Relaxed point defects in NbRe (Cmmm)

Each is one defect in a periodic cell, named by the atoms that it adds and removes. Nearby atoms may have rearranged, and its site needn't be the most stable one. Unless it was free, the lattice is the bulk crystal's, which may come from another functional.

V in place of one Nb atom (Nb23Re24V), relaxed in r2SCAN:
48
Lattice="9.5295 0 0 3.1765 0 -8.9887 0 9.0396 -4.4943" pbc="T T T"
Re 3.176 6.796 -11.246
Re 6.348 6.781 -11.239
Re 9.534 6.782 -11.24
Nb 4.747 2.235 -8.988
Nb 11.136 2.235 -8.989
Nb 7.941 2.256 -8.989
Nb 3.176 4.519 -8.993
Nb 6.352 4.52 -8.988
Nb 9.531 4.522 -8.985
Nb 4.764 6.786 -8.991
Nb 7.941 6.784 -8.986
Nb 11.118 6.787 -8.989
Nb 9.531 9.038 -8.991
Re 4.737 0 -6.769
Re 11.146 0 -6.77
Re 3.176 2.245 -6.753
Re 7.941 0 -6.744
Re 6.349 2.257 -6.745
Re 9.533 2.257 -6.745
Re 1.588 4.52 -6.742
Re 4.766 4.52 -6.743
Re 7.94 4.519 -6.74
Re 3.173 6.783 -6.738
Re 6.357 6.782 -6.738
Re 9.53 6.794 -6.73
Nb 3.175 0.001 -4.492
Nb 6.353 0 -4.494
Nb 1.588 2.253 -4.495
Nb 4.764 2.255 -4.497
Nb 7.942 2.254 -4.492
Nb 3.175 4.517 -4.498
Nb 6.354 4.52 -4.495
Nb 9.53 4.52 -4.49
Nb 1.57 6.805 -4.494
Nb 4.765 6.784 -4.494
Nb 7.959 6.805 -4.495
Re 1.56 0 -2.219
Re 4.765 0 -2.245
Re 7.969 0 -2.22
Re 9.53 2.244 -2.237
Re 3.172 2.258 -2.243
Re 6.358 2.258 -2.244
Re 1.591 4.52 -2.247
Re 4.765 4.52 -2.247
Re 7.939 4.52 -2.247
V 0 0 0
Nb 3.161 0 0.001
Nb 6.369 0 -0.001

V in place of one Re atom (Nb24Re23V), relaxed in r2SCAN:
48
Lattice="9.5295 0 0 3.1765 0 -8.9887 0 9.0396 -4.4943" pbc="T T T"
Re 7.938 4.528 -11.234
Re 11.122 4.526 -11.236
Re 3.182 6.795 -11.235
Re 6.347 6.797 -11.237
Re 9.53 6.778 -11.236
Nb 3.176 0 -8.984
Nb 9.53 0 -8.986
Nb 4.765 2.255 -8.983
Nb 7.942 2.259 -8.99
Nb 11.118 2.258 -8.991
Nb 3.178 4.519 -8.989
Nb 6.352 4.52 -8.989
Nb 9.529 4.52 -8.989
Nb 4.764 6.784 -8.994
Nb 7.941 6.782 -8.986
Nb 11.117 6.78 -8.987
V 4.765 0 -6.742
Re 7.934 0.001 -6.741
Re 11.125 -0.001 -6.742
Re 3.183 2.243 -6.741
Re 6.348 2.244 -6.742
Re 9.529 2.262 -6.742
Re 1.592 4.511 -6.744
Re 4.765 4.515 -6.739
Re 7.937 4.514 -6.741
Re 3.177 6.777 -6.741
Re 6.351 6.779 -6.74
Re 9.531 6.78 -6.743
Re 4.761 9.038 -6.737
Nb 3.174 0 -4.494
Nb 6.354 0 -4.499
Nb 9.529 0 -4.497
Nb 1.587 2.258 -4.495
Nb 4.765 2.255 -4.498
Nb 7.941 2.259 -4.492
Nb 3.176 4.52 -4.494
Nb 6.353 4.521 -4.493
Nb 9.53 4.519 -4.496
Nb 1.588 6.784 -4.491
Nb 4.766 6.781 -4.494
Nb 7.941 6.781 -4.497
Re 1.592 0.002 -2.251
Re 7.941 0 -2.247
Re 3.176 2.263 -2.247
Re 6.352 2.259 -2.246
Re 9.531 2.261 -2.248
Re 1.588 4.525 -2.249
Nb 3.179 0 0
